Relaxed structures from a DFT study of the etch step *GaCl2 + *O + HCl(g) → *GaCl2-Cl + *O-H (HCl splitting its H-Cl bond; once the site has reacted with 2 HCl) on bare amorphous InGaZnO4

They can include metastable forms and reference structures, such as a clean host or a free molecule. Learned potentials proposed many of the starting structures, and made any amorphous part.

A slab (Cl2Ga12H8In12O51Zn12), relaxed in r2SCAN+rVV10 with the first 49 atoms held:
97
Lattice="10.829 0 0 0.3179 10.7511 0 0 0 25" pbc="T T F"
H 6.159 1.301 6.038
H 9.985 6.903 6
O 6.706 1.677 6.732
H 1.831 8.44 6.737
O 10.09 6.826 6.95
O 8.868 9.608 7.05
H 6.772 5.285 7.134
O 2.513 8.651 7.381
H 3.297 10.146 7.561
Zn 3.717 7.121 7.902
Zn 6.086 3.032 8.03
O 6.423 4.947 7.963
O 2.601 5.678 8.016
In 7.698 0.346 8.124
Zn 0.766 6.134 8.088
Ga 9.493 8.29 8.071
O 3.888 10.652 8.162
O 5.386 7.717 8.442
O 4.489 2.702 9.114
O 0.259 7.92 9.051
O 1.716 3.176 9.243
Zn 1.709 9.127 9.236
Ga 4.83 9.322 9.173
O 7.258 2.042 9.269
In 2.622 1.39 9.402
H 9.552 5.044 9.396
O 10.501 5.272 9.447
O 6.345 10.305 9.376
O 8.415 7.617 9.45
In 3.377 4.463 9.578
In 6.727 6.307 9.645
O 9.246 10.389 9.787
O 0.994 0.127 9.881
O 3.435 8.629 10.243
In 5.629 1.426 10.6
O 8.09 4.944 10.619
O 4.987 5.459 10.582
Ga 10.218 0.599 10.681
O 9.913 2.411 10.734
Zn 8.079 2.971 10.749
In 10.23 7.105 10.838
In 7.68 9.351 10.783
In 0.573 3.853 10.89
O 3.678 0.929 11.12
O 2.184 5.177 11.183
Zn 4.381 7.154 11.381
O 6.287 7.765 11.385
O 6.467 2.804 11.964
Zn 2.419 8.977 11.968
O 0.544 8.518 11.871
O 6.571 0.071 11.967
O 10.415 5.559 12.192
Zn 5.732 4.565 12.292
O 1.528 2.432 12.362
O 9.967 0.339 12.51
Ga 8.699 5 12.458
O 8.707 8.327 12.482
Ga 2.954 1.244 12.839
O 3.232 7.299 12.916
Ga 7.028 7.576 13.079
Ga 10.233 9.33 13.077
In 2.44 5.346 13.229
O 7.195 5.751 13.228
O 9.047 3.429 13.34
O 2.942 10.207 13.291
In 6.542 1.203 13.632
In 10.718 2.037 13.637
O 4.349 4.579 13.632
O 4.454 1.667 13.855
O 5.785 8.395 14.2
Zn 3.827 8.45 14.408
O 1.275 4.524 14.706
Ga 4.788 3.244 14.843
O 10.752 9.553 14.795
O 1.536 1.447 14.894
O 6.634 2.869 14.94
Zn 1.898 10.341 14.998
O 7.731 10.517 14.959
Ga 8.385 3.321 15.119
O 9.477 1.861 15.36
H 7.094 6.838 15.433
O 7.787 7.498 15.611
Ga 6.742 9.159 15.601
O 2.501 8.71 15.748
Zn 9.172 0.041 15.806
O 8.998 4.839 15.928
Ga 10.921 4.936 16.091
In 2.078 2.933 16.235
Zn 0.712 8.298 16.213
O 4.009 3.283 16.43
O 10.632 6.7 16.551
Ga 8.835 6.486 16.87
O 0.616 3.741 17.309
Cl 5.585 9.392 17.363
Cl 9.999 9.601 17.67
O 7.972 6.377 18.4
H 7.78 7.231 18.799

A slab (Cl2Ga12H8In12O51Zn12), relaxed in r2SCAN+rVV10 with the first 49 atoms held:
97
Lattice="10.829 0 0 0.3179 10.7511 0 0 0 25" pbc="T T F"
H 6.159 1.301 6.038
H 9.985 6.903 6
O 6.706 1.677 6.732
H 1.831 8.44 6.737
O 10.09 6.826 6.95
O 8.868 9.608 7.05
H 6.772 5.285 7.134
O 2.513 8.651 7.381
H 3.297 10.146 7.561
Zn 3.717 7.121 7.902
Zn 6.086 3.032 8.03
O 6.423 4.947 7.963
O 2.601 5.678 8.016
In 7.698 0.346 8.124
Zn 0.766 6.134 8.088
Ga 9.493 8.29 8.071
O 3.888 10.652 8.162
O 5.386 7.717 8.442
O 4.489 2.702 9.114
O 0.259 7.92 9.051
O 1.716 3.176 9.243
Zn 1.709 9.127 9.236
Ga 4.83 9.322 9.173
O 7.258 2.042 9.269
In 2.622 1.39 9.402
H 9.552 5.044 9.396
O 10.501 5.272 9.447
O 6.345 10.305 9.376
O 8.415 7.617 9.45
In 3.377 4.463 9.578
In 6.727 6.307 9.645
O 9.246 10.389 9.787
O 0.994 0.127 9.881
O 3.435 8.629 10.243
In 5.629 1.426 10.6
O 8.09 4.944 10.619
O 4.987 5.459 10.582
Ga 10.218 0.599 10.681
O 9.913 2.411 10.734
Zn 8.079 2.971 10.749
In 10.23 7.105 10.838
In 7.68 9.351 10.783
In 0.573 3.853 10.89
O 3.678 0.929 11.12
O 2.184 5.177 11.183
Zn 4.381 7.154 11.381
O 6.287 7.765 11.385
O 6.467 2.804 11.964
Zn 2.419 8.977 11.968
O 0.542 8.518 11.869
O 6.568 0.07 11.969
O 10.417 5.56 12.192
Zn 5.731 4.564 12.294
O 1.526 2.433 12.368
O 9.964 0.336 12.508
Ga 8.699 5.003 12.455
O 8.704 8.322 12.486
Ga 2.953 1.242 12.837
O 3.236 7.304 12.916
Ga 7.023 7.574 13.078
Ga 10.23 9.327 13.077
In 2.442 5.354 13.227
O 7.198 5.752 13.232
O 9.041 3.424 13.324
O 2.932 10.211 13.291
In 6.542 1.202 13.636
In 10.713 2.03 13.636
O 4.347 4.58 13.631
O 4.451 1.666 13.855
O 5.79 8.387 14.205
Zn 3.829 8.445 14.42
O 1.271 4.544 14.707
Ga 4.778 3.242 14.845
O 10.739 9.548 14.795
O 1.52 1.445 14.91
O 6.625 2.871 14.942
Zn 1.895 10.335 15.003
O 7.742 10.513 14.96
Ga 8.378 3.328 15.1
O 9.469 1.872 15.354
H 7.009 6.873 15.522
Ga 6.71 9.192 15.614
O 7.709 7.511 15.74
O 2.482 8.691 15.734
Zn 9.181 0.048 15.811
O 8.991 4.856 15.893
Ga 10.909 4.964 16.077
In 2.055 2.945 16.235
Zn 0.694 8.317 16.241
O 3.988 3.301 16.427
O 10.604 6.716 16.584
Ga 8.808 6.473 16.896
Cl 5.407 9.569 17.24
O 0.595 3.771 17.305
Cl 10.136 9.711 17.695
O 7.928 6.476 18.422
H 8.389 6.045 19.146

A slab (Cl2Ga12H8In12O51Zn12), relaxed in r2SCAN+rVV10 with the first 49 atoms held:
97
Lattice="10.829 0 0 0.3179 10.7511 0 0 0 25" pbc="T T F"
H 6.159 1.301 6.038
H 9.985 6.903 6
O 6.706 1.677 6.732
H 1.831 8.44 6.737
O 10.09 6.826 6.95
O 8.868 9.608 7.05
H 6.772 5.285 7.134
O 2.513 8.651 7.381
H 3.297 10.146 7.561
Zn 3.717 7.121 7.902
Zn 6.086 3.032 8.03
O 6.423 4.947 7.963
O 2.601 5.678 8.016
In 7.698 0.346 8.124
Zn 0.766 6.134 8.088
Ga 9.493 8.29 8.071
O 3.888 10.652 8.162
O 5.386 7.717 8.442
O 4.489 2.702 9.114
O 0.259 7.92 9.051
O 1.716 3.176 9.243
Zn 1.709 9.127 9.236
Ga 4.83 9.322 9.173
O 7.258 2.042 9.269
In 2.622 1.39 9.402
H 9.552 5.044 9.396
O 10.501 5.272 9.447
O 6.345 10.305 9.376
O 8.415 7.617 9.45
In 3.377 4.463 9.578
In 6.727 6.307 9.645
O 9.246 10.389 9.787
O 0.994 0.127 9.881
O 3.435 8.629 10.243
In 5.629 1.426 10.6
O 8.09 4.944 10.619
O 4.987 5.459 10.582
Ga 10.218 0.599 10.681
O 9.913 2.411 10.734
Zn 8.079 2.971 10.749
In 10.23 7.105 10.838
In 7.68 9.351 10.783
In 0.573 3.853 10.89
O 3.678 0.929 11.12
O 2.184 5.177 11.183
Zn 4.381 7.154 11.381
O 6.287 7.765 11.385
O 6.467 2.804 11.964
Zn 2.419 8.977 11.968
O 0.562 8.483 11.886
O 6.574 0.084 11.966
O 10.427 5.55 12.208
Zn 5.725 4.592 12.303
Ga 8.692 5.01 12.431
O 8.754 8.324 12.372
O 9.962 0.347 12.545
O 1.533 2.618 12.485
Ga 2.901 1.323 12.762
O 3.13 7.248 12.874
Ga 10.239 9.307 13.038
O 2.538 10.427 13.142
In 2.34 5.266 13.218
O 7.177 5.721 13.175
Ga 7.074 7.602 13.205
O 9.042 3.412 13.297
In 6.343 1.253 13.58
O 4.265 4.544 13.58
In 10.724 2.053 13.678
O 4.31 1.707 13.894
O 5.662 8.398 14.169
Zn 3.838 7.937 14.536
O 1.247 4.579 14.843
O 6.537 2.926 14.914
Ga 4.699 3.314 14.875
O 10.585 9.468 14.852
Ga 8.294 3.313 15.015
O 7.945 7.755 14.981
Zn 2.074 10.397 15.011
O 7.512 10.727 15.024
O 1.364 1.45 15.117
Zn 9.055 0.073 15.376
O 9.423 1.905 15.392
O 2.473 8.693 15.637
Zn 0.783 8.035 15.791
H 6.938 10.731 15.815
O 8.96 4.788 15.89
Ga 6.316 8.1 15.933
Ga 8.685 6.594 16.133
Ga 10.853 4.929 16.222
In 2.027 2.973 16.332
Cl 4.756 6.418 16.264
O 3.976 3.22 16.49
O 10.502 6.751 16.471
Cl 5.641 9.792 17.16
O 7.492 7.206 17.409
O 0.611 3.819 17.473
H 7.048 6.615 18.024

A slab (Cl2Ga12H8In12O51Zn12), relaxed in r2SCAN+rVV10 with the first 49 atoms held:
97
Lattice="10.829 0 0 0.3179 10.7511 0 0 0 25" pbc="T T F"
H 6.159 1.301 6.038
H 9.985 6.903 6
O 6.706 1.677 6.732
H 1.831 8.44 6.737
O 10.09 6.826 6.95
O 8.868 9.608 7.05
H 6.772 5.285 7.134
O 2.513 8.651 7.381
H 3.297 10.146 7.561
Zn 3.717 7.121 7.902
Zn 6.086 3.032 8.03
O 6.423 4.947 7.963
O 2.601 5.678 8.016
In 7.698 0.346 8.124
Zn 0.766 6.134 8.088
Ga 9.493 8.29 8.071
O 3.888 10.652 8.162
O 5.386 7.717 8.442
O 4.489 2.702 9.114
O 0.259 7.92 9.051
O 1.716 3.176 9.243
Zn 1.709 9.127 9.236
Ga 4.83 9.322 9.173
O 7.258 2.042 9.269
In 2.622 1.39 9.402
H 9.552 5.044 9.396
O 10.501 5.272 9.447
O 6.345 10.305 9.376
O 8.415 7.617 9.45
In 3.377 4.463 9.578
In 6.727 6.307 9.645
O 9.246 10.389 9.787
O 0.994 0.127 9.881
O 3.435 8.629 10.243
In 5.629 1.426 10.6
O 8.09 4.944 10.619
O 4.987 5.459 10.582
Ga 10.218 0.599 10.681
O 9.913 2.411 10.734
Zn 8.079 2.971 10.749
In 10.23 7.105 10.838
In 7.68 9.351 10.783
In 0.573 3.853 10.89
O 3.678 0.929 11.12
O 2.184 5.177 11.183
Zn 4.381 7.154 11.381
O 6.287 7.765 11.385
O 6.467 2.804 11.964
Zn 2.419 8.977 11.968
O 0.585 8.45 11.902
O 6.585 0.074 12.007
O 10.423 5.543 12.206
Zn 5.694 4.582 12.304
O 8.792 8.296 12.275
Ga 8.685 5.022 12.425
O 9.912 0.331 12.533
O 1.49 2.614 12.497
Ga 2.867 1.333 12.744
O 3.189 7.264 12.909
Ga 10.241 9.286 13.02
O 2.44 10.467 13.101
In 2.322 5.321 13.226
O 7.158 5.716 13.181
Ga 7.061 7.592 13.16
O 9.004 3.425 13.299
O 4.194 4.43 13.51
In 6.292 1.239 13.591
In 10.666 2.028 13.667
O 4.27 1.656 13.906
O 5.689 8.531 14.09
Zn 3.947 7.799 14.662
O 1.181 4.647 14.835
O 8.073 7.949 14.773
O 10.564 9.48 14.834
Ga 4.614 3.296 14.891
O 6.471 2.838 14.958
Ga 8.21 3.365 14.992
Zn 2.097 10.384 14.993
O 1.238 1.415 15.155
O 7.408 10.648 15.347
Zn 9.072 0.065 15.385
O 9.279 1.901 15.359
O 2.449 8.644 15.557
Ga 6.574 8.807 15.698
O 8.81 4.897 15.825
Zn 0.764 8.019 15.761
Ga 8.55 6.726 16.012
H 6.699 0.426 16.065
Cl 4.827 6.202 16.055
Ga 10.727 5.006 16.169
In 1.894 3.004 16.309
O 10.374 6.817 16.421
O 3.854 3.095 16.477
Cl 5.151 9.819 17.051
O 7.422 7.672 17.171
O 0.423 3.835 17.393
H 6.747 7.223 17.696

A slab (Cl2Ga12H8In12O51Zn12), relaxed in r2SCAN+rVV10 with the first 49 atoms held:
97
Lattice="10.829 0 0 0.3179 10.7511 0 0 0 27.5" pbc="T T F"
H 6.159 1.301 6.038
H 9.985 6.903 6
O 6.706 1.677 6.732
H 1.831 8.44 6.737
O 10.09 6.826 6.95
O 8.868 9.608 7.05
H 6.772 5.285 7.134
O 2.513 8.651 7.381
H 3.297 10.146 7.561
Zn 3.717 7.121 7.902
Zn 6.086 3.032 8.03
O 6.423 4.947 7.963
O 2.601 5.678 8.016
In 7.698 0.346 8.124
Zn 0.766 6.134 8.088
Ga 9.493 8.29 8.071
O 3.888 10.652 8.162
O 5.386 7.717 8.442
O 4.489 2.702 9.114
O 0.259 7.92 9.051
O 1.716 3.176 9.243
Zn 1.709 9.127 9.236
Ga 4.83 9.322 9.173
O 7.258 2.042 9.269
In 2.622 1.39 9.402
H 9.552 5.044 9.396
O 10.501 5.272 9.447
O 6.345 10.305 9.376
O 8.415 7.617 9.45
In 3.377 4.463 9.578
In 6.727 6.307 9.645
O 9.246 10.389 9.787
O 0.994 0.127 9.881
O 3.435 8.629 10.243
In 5.629 1.426 10.6
O 8.09 4.944 10.619
O 4.987 5.459 10.582
Ga 10.218 0.599 10.681
O 9.913 2.411 10.734
Zn 8.079 2.971 10.749
In 10.23 7.105 10.838
In 7.68 9.351 10.783
In 0.573 3.853 10.89
O 3.678 0.929 11.12
O 2.184 5.177 11.183
Zn 4.381 7.154 11.381
O 6.287 7.765 11.385
O 6.467 2.804 11.964
Zn 2.419 8.977 11.968
O 0.561 8.483 11.885
O 6.574 0.084 11.966
O 10.427 5.55 12.208
Zn 5.725 4.592 12.303
Ga 8.692 5.009 12.432
O 8.753 8.324 12.372
O 9.961 0.347 12.545
O 1.533 2.62 12.487
Ga 2.901 1.325 12.761
O 3.129 7.248 12.874
Ga 10.239 9.307 13.038
O 2.534 10.429 13.14
In 2.341 5.264 13.218
O 7.178 5.72 13.175
Ga 7.075 7.601 13.205
O 9.043 3.412 13.297
In 6.346 1.255 13.579
O 4.266 4.544 13.581
In 10.724 2.05 13.679
O 4.311 1.706 13.893
O 5.662 8.398 14.169
Zn 3.839 7.931 14.537
O 1.251 4.582 14.846
O 6.538 2.926 14.914
Ga 4.699 3.313 14.875
O 10.582 9.468 14.852
Ga 8.295 3.314 15.016
O 7.945 7.754 14.982
Zn 2.081 10.399 15.012
O 7.51 10.726 15.023
O 1.365 1.45 15.119
Zn 9.053 0.072 15.376
O 9.423 1.904 15.392
O 2.474 8.693 15.636
Zn 0.783 8.039 15.79
H 6.937 10.732 15.814
O 8.963 4.789 15.89
Ga 6.317 8.101 15.933
Ga 8.687 6.595 16.135
Ga 10.855 4.931 16.222
In 2.028 2.974 16.334
Cl 4.759 6.417 16.265
O 3.977 3.218 16.49
O 10.504 6.752 16.471
Cl 5.644 9.791 17.163
O 7.497 7.209 17.411
O 0.611 3.82 17.473
H 7.058 6.62 18.033

A slab (Cl3Ga12H9In12O51Zn12), relaxed in r2SCAN+rVV10 with the first 49 atoms held:
99
Lattice="10.829 0 0 0.3179 10.7511 0 0 0 27.5" pbc="T T F"
H 6.159 1.301 6.038
H 9.985 6.903 6
O 6.706 1.677 6.732
H 1.831 8.44 6.737
O 10.09 6.826 6.95
O 8.868 9.608 7.05
H 6.772 5.285 7.134
O 2.513 8.651 7.381
H 3.297 10.146 7.561
Zn 3.717 7.121 7.902
Zn 6.086 3.032 8.03
O 6.423 4.947 7.963
O 2.601 5.678 8.016
In 7.698 0.346 8.124
Zn 0.766 6.134 8.088
Ga 9.493 8.29 8.071
O 3.888 10.652 8.162
O 5.386 7.717 8.442
O 4.489 2.702 9.114
O 0.259 7.92 9.051
O 1.716 3.176 9.243
Zn 1.709 9.127 9.236
Ga 4.83 9.322 9.173
O 7.258 2.042 9.269
In 2.622 1.39 9.402
H 9.552 5.044 9.396
O 10.501 5.272 9.447
O 6.345 10.305 9.376
O 8.415 7.617 9.45
In 3.377 4.463 9.578
In 6.727 6.307 9.645
O 9.246 10.389 9.787
O 0.994 0.127 9.881
O 3.435 8.629 10.243
In 5.629 1.426 10.6
O 8.09 4.944 10.619
O 4.987 5.459 10.582
Ga 10.218 0.599 10.681
O 9.913 2.411 10.734
Zn 8.079 2.971 10.749
In 10.23 7.105 10.838
In 7.68 9.351 10.783
In 0.573 3.853 10.89
O 3.678 0.929 11.12
O 2.184 5.177 11.183
Zn 4.381 7.154 11.381
O 6.287 7.765 11.385
O 6.467 2.804 11.964
Zn 2.419 8.977 11.968
O 0.552 8.487 11.897
O 6.557 0.079 11.951
O 10.427 5.549 12.208
Zn 5.732 4.596 12.302
Ga 8.696 4.999 12.435
O 8.742 8.33 12.397
O 9.969 0.34 12.53
O 1.538 2.606 12.489
Ga 2.917 1.316 12.775
O 3.132 7.245 12.874
Ga 10.228 9.317 13.06
In 2.362 5.252 13.218
O 7.184 5.721 13.178
Ga 7.087 7.6 13.211
O 2.584 10.404 13.16
O 9.049 3.399 13.295
In 6.406 1.274 13.56
O 4.29 4.545 13.597
In 10.719 2.013 13.672
O 4.352 1.699 13.88
O 5.663 8.319 14.236
Zn 3.802 7.979 14.524
O 6.571 2.923 14.926
Ga 4.73 3.292 14.872
O 1.307 4.593 14.87
O 10.639 9.491 14.852
O 7.597 10.672 14.891
Ga 8.336 3.28 15.027
O 7.95 7.695 15.028
Zn 1.999 10.379 14.996
O 1.395 1.453 15.095
O 9.442 1.861 15.379
Zn 9.064 0.022 15.625
H 6.932 10.481 15.569
O 2.48 8.706 15.679
Zn 0.779 8.043 15.813
O 9.027 4.745 15.899
Ga 6.297 7.877 15.962
Ga 10.912 4.91 16.247
Ga 8.738 6.542 16.152
In 2.069 2.952 16.323
Cl 4.633 6.392 16.348
O 4.021 3.18 16.494
O 10.538 6.729 16.513
Cl 5.903 9.671 17.268
O 7.445 6.969 17.419
O 0.675 3.797 17.494
H 7.757 9.836 17.736
H 7.016 6.279 17.936
Cl 9.098 10.028 17.899

A slab (Cl3Ga12H9In12O51Zn12), relaxed in r2SCAN+rVV10 with the first 49 atoms held:
99
Lattice="10.829 0 0 0.3179 10.7511 0 0 0 27.5" pbc="T T F"
H 6.159 1.301 6.038
H 9.985 6.903 6
O 6.706 1.677 6.732
H 1.831 8.44 6.737
O 10.09 6.826 6.95
O 8.868 9.608 7.05
H 6.772 5.285 7.134
O 2.513 8.651 7.381
H 3.297 10.146 7.561
Zn 3.717 7.121 7.902
Zn 6.086 3.032 8.03
O 6.423 4.947 7.963
O 2.601 5.678 8.016
In 7.698 0.346 8.124
Zn 0.766 6.134 8.088
Ga 9.493 8.29 8.071
O 3.888 10.652 8.162
O 5.386 7.717 8.442
O 4.489 2.702 9.114
O 0.259 7.92 9.051
O 1.716 3.176 9.243
Zn 1.709 9.127 9.236
Ga 4.83 9.322 9.173
O 7.258 2.042 9.269
In 2.622 1.39 9.402
H 9.552 5.044 9.396
O 10.501 5.272 9.447
O 6.345 10.305 9.376
O 8.415 7.617 9.45
In 3.377 4.463 9.578
In 6.727 6.307 9.645
O 9.246 10.389 9.787
O 0.994 0.127 9.881
O 3.435 8.629 10.243
In 5.629 1.426 10.6
O 8.09 4.944 10.619
O 4.987 5.459 10.582
Ga 10.218 0.599 10.681
O 9.913 2.411 10.734
Zn 8.079 2.971 10.749
In 10.23 7.105 10.838
In 7.68 9.351 10.783
In 0.573 3.853 10.89
O 3.678 0.929 11.12
O 2.184 5.177 11.183
Zn 4.381 7.154 11.381
O 6.287 7.765 11.385
O 6.467 2.804 11.964
Zn 2.419 8.977 11.968
O 0.587 8.449 11.901
O 6.605 0.087 11.995
O 10.418 5.544 12.204
Zn 5.702 4.578 12.301
O 8.788 8.311 12.296
Ga 8.677 5.031 12.427
O 9.94 0.336 12.539
O 1.503 2.603 12.456
Ga 2.866 1.323 12.752
O 3.19 7.259 12.915
Ga 10.251 9.292 13.021
O 2.5 10.433 13.12
In 2.333 5.296 13.228
O 7.148 5.727 13.167
Ga 7.061 7.607 13.163
O 9.003 3.441 13.313
In 6.303 1.198 13.614
O 4.24 4.502 13.569
In 10.672 2.075 13.653
O 4.28 1.665 13.904
O 5.724 8.642 14.067
Zn 3.968 7.925 14.584
O 1.192 4.573 14.803
O 8.043 7.862 14.802
O 10.601 9.469 14.839
Ga 4.633 3.283 14.882
O 6.488 2.819 14.963
Ga 8.225 3.355 15.015
Zn 2.02 10.386 14.98
O 1.285 1.446 15.062
O 7.424 10.603 15.332
Zn 9.07 0.045 15.379
O 9.3 1.886 15.354
O 2.507 8.689 15.6
Zn 0.835 8.009 15.773
Ga 6.556 8.665 15.755
O 8.848 4.876 15.866
H 6.735 0.365 16.072
Cl 5.12 6.54 16.116
Ga 8.642 6.715 16.055
Ga 10.785 4.946 16.152
In 1.932 2.885 16.395
O 10.474 6.771 16.393
O 3.881 3.227 16.478
Cl 5.349 9.876 17.247
O 7.697 7.804 17.258
O 0.463 3.803 17.409
H 3.164 0.039 17.698
H 7.18 7.458 17.994
Cl 2.066 0.601 18.154

A slab (Cl3Ga12H9In12O51Zn12), relaxed in r2SCAN+rVV10 with the first 49 atoms held:
99
Lattice="10.829 0 0 0.3179 10.7511 0 0 0 27.5" pbc="T T F"
H 6.159 1.301 6.038
H 9.985 6.903 6
O 6.706 1.677 6.732
H 1.831 8.44 6.737
O 10.09 6.826 6.95
O 8.868 9.608 7.05
H 6.772 5.285 7.134
O 2.513 8.651 7.381
H 3.297 10.146 7.561
Zn 3.717 7.121 7.902
Zn 6.086 3.032 8.03
O 6.423 4.947 7.963
O 2.601 5.678 8.016
In 7.698 0.346 8.124
Zn 0.766 6.134 8.088
Ga 9.493 8.29 8.071
O 3.888 10.652 8.162
O 5.386 7.717 8.442
O 4.489 2.702 9.114
O 0.259 7.92 9.051
O 1.716 3.176 9.243
Zn 1.709 9.127 9.236
Ga 4.83 9.322 9.173
O 7.258 2.042 9.269
In 2.622 1.39 9.402
H 9.552 5.044 9.396
O 10.501 5.272 9.447
O 6.345 10.305 9.376
O 8.415 7.617 9.45
In 3.377 4.463 9.578
In 6.727 6.307 9.645
O 9.246 10.389 9.787
O 0.994 0.127 9.881
O 3.435 8.629 10.243
In 5.629 1.426 10.6
O 8.09 4.944 10.619
O 4.987 5.459 10.582
Ga 10.218 0.599 10.681
O 9.913 2.411 10.734
Zn 8.079 2.971 10.749
In 10.23 7.105 10.838
In 7.68 9.351 10.783
In 0.573 3.853 10.89
O 3.678 0.929 11.12
O 2.184 5.177 11.183
Zn 4.381 7.154 11.381
O 6.287 7.765 11.385
O 6.467 2.804 11.964
Zn 2.419 8.977 11.968
O 0.59 8.44 11.904
O 6.587 0.075 12.007
O 10.421 5.54 12.205
Zn 5.691 4.582 12.304
O 8.797 8.298 12.277
Ga 8.68 5.028 12.427
O 9.92 0.316 12.535
O 1.487 2.617 12.496
Ga 2.861 1.33 12.746
O 3.193 7.265 12.904
Ga 10.258 9.27 13.039
O 2.444 10.461 13.098
In 2.313 5.325 13.229
O 7.152 5.724 13.179
Ga 7.066 7.601 13.155
O 8.993 3.431 13.302
O 4.194 4.443 13.519
In 6.303 1.241 13.592
In 10.648 2.034 13.656
O 4.272 1.65 13.903
O 5.705 8.569 14.081
Zn 3.956 7.89 14.61
O 8.066 7.956 14.767
Ga 4.6 3.279 14.88
O 1.183 4.678 14.854
O 10.612 9.456 14.854
O 6.46 2.836 14.965
Ga 8.203 3.364 15.001
Zn 2.014 10.374 14.974
O 1.23 1.424 15.128
O 9.251 1.877 15.332
Zn 9.103 0.038 15.384
O 7.425 10.654 15.352
O 2.474 8.663 15.547
Ga 6.589 8.842 15.697
O 8.781 4.906 15.826
Zn 0.844 7.957 15.881
Cl 4.912 6.251 16.017
Ga 8.544 6.736 16.007
H 6.741 0.451 16.069
Ga 10.712 5.008 16.19
In 1.865 3.008 16.304
O 10.349 6.813 16.43
O 3.822 3.175 16.467
Cl 5.151 9.812 17.063
O 7.472 7.746 17.169
O 0.295 3.713 17.329
H 3.379 6.38 17.251
H 6.855 7.369 17.807
Cl 2.257 6.428 17.974

A slab (Cl3Ga12H9In12O51Zn12), relaxed in r2SCAN+rVV10 with the first 49 atoms held:
99
Lattice="10.829 0 0 0.3179 10.7511 0 0 0 27.5" pbc="T T F"
H 6.159 1.301 6.038
H 9.985 6.903 6
O 6.706 1.677 6.732
H 1.831 8.44 6.737
O 10.09 6.826 6.95
O 8.868 9.608 7.05
H 6.772 5.285 7.134
O 2.513 8.651 7.381
H 3.297 10.146 7.561
Zn 3.717 7.121 7.902
Zn 6.086 3.032 8.03
O 6.423 4.947 7.963
O 2.601 5.678 8.016
In 7.698 0.346 8.124
Zn 0.766 6.134 8.088
Ga 9.493 8.29 8.071
O 3.888 10.652 8.162
O 5.386 7.717 8.442
O 4.489 2.702 9.114
O 0.259 7.92 9.051
O 1.716 3.176 9.243
Zn 1.709 9.127 9.236
Ga 4.83 9.322 9.173
O 7.258 2.042 9.269
In 2.622 1.39 9.402
H 9.552 5.044 9.396
O 10.501 5.272 9.447
O 6.345 10.305 9.376
O 8.415 7.617 9.45
In 3.377 4.463 9.578
In 6.727 6.307 9.645
O 9.246 10.389 9.787
O 0.994 0.127 9.881
O 3.435 8.629 10.243
In 5.629 1.426 10.6
O 8.09 4.944 10.619
O 4.987 5.459 10.582
Ga 10.218 0.599 10.681
O 9.913 2.411 10.734
Zn 8.079 2.971 10.749
In 10.23 7.105 10.838
In 7.68 9.351 10.783
In 0.573 3.853 10.89
O 3.678 0.929 11.12
O 2.184 5.177 11.183
Zn 4.381 7.154 11.381
O 6.287 7.765 11.385
O 6.467 2.804 11.964
Zn 2.419 8.977 11.968
O 0.587 8.446 11.902
O 6.578 0.067 12.014
O 10.418 5.542 12.207
Zn 5.692 4.581 12.306
O 8.795 8.299 12.27
Ga 8.681 5.024 12.423
O 9.914 0.333 12.536
O 1.496 2.607 12.46
Ga 2.864 1.329 12.748
O 3.193 7.261 12.917
Ga 10.246 9.287 13.019
O 2.453 10.455 13.097
In 2.327 5.307 13.232
O 7.16 5.72 13.19
Ga 7.072 7.595 13.158
O 8.982 3.417 13.286
O 4.204 4.428 13.522
In 6.297 1.253 13.586
In 10.666 2.071 13.646
O 4.274 1.648 13.902
O 5.699 8.497 14.135
Zn 3.933 7.794 14.676
O 1.174 4.59 14.807
O 8.121 7.964 14.759
O 10.602 9.48 14.833
Ga 4.591 3.283 14.901
O 6.466 2.835 14.967
Ga 8.206 3.36 14.992
Zn 2.019 10.379 14.965
O 1.238 1.432 15.083
Zn 9.108 0.073 15.368
O 9.283 1.907 15.359
O 7.431 10.635 15.356
O 2.469 8.683 15.597
Ga 6.625 8.803 15.7
O 8.838 4.885 15.806
Zn 0.802 8.012 15.795
Ga 8.589 6.708 15.975
H 6.741 0.433 16.07
Ga 10.768 4.978 16.15
Cl 4.675 6.188 16.121
In 1.885 2.881 16.411
O 10.404 6.798 16.406
O 3.855 3.034 16.486
O 7.382 7.582 17.12
Cl 5.264 9.804 17.179
O 0.434 3.837 17.411
H 6.673 7.092 17.561
H 3.12 0.143 17.726
Cl 2.018 0.647 18.218
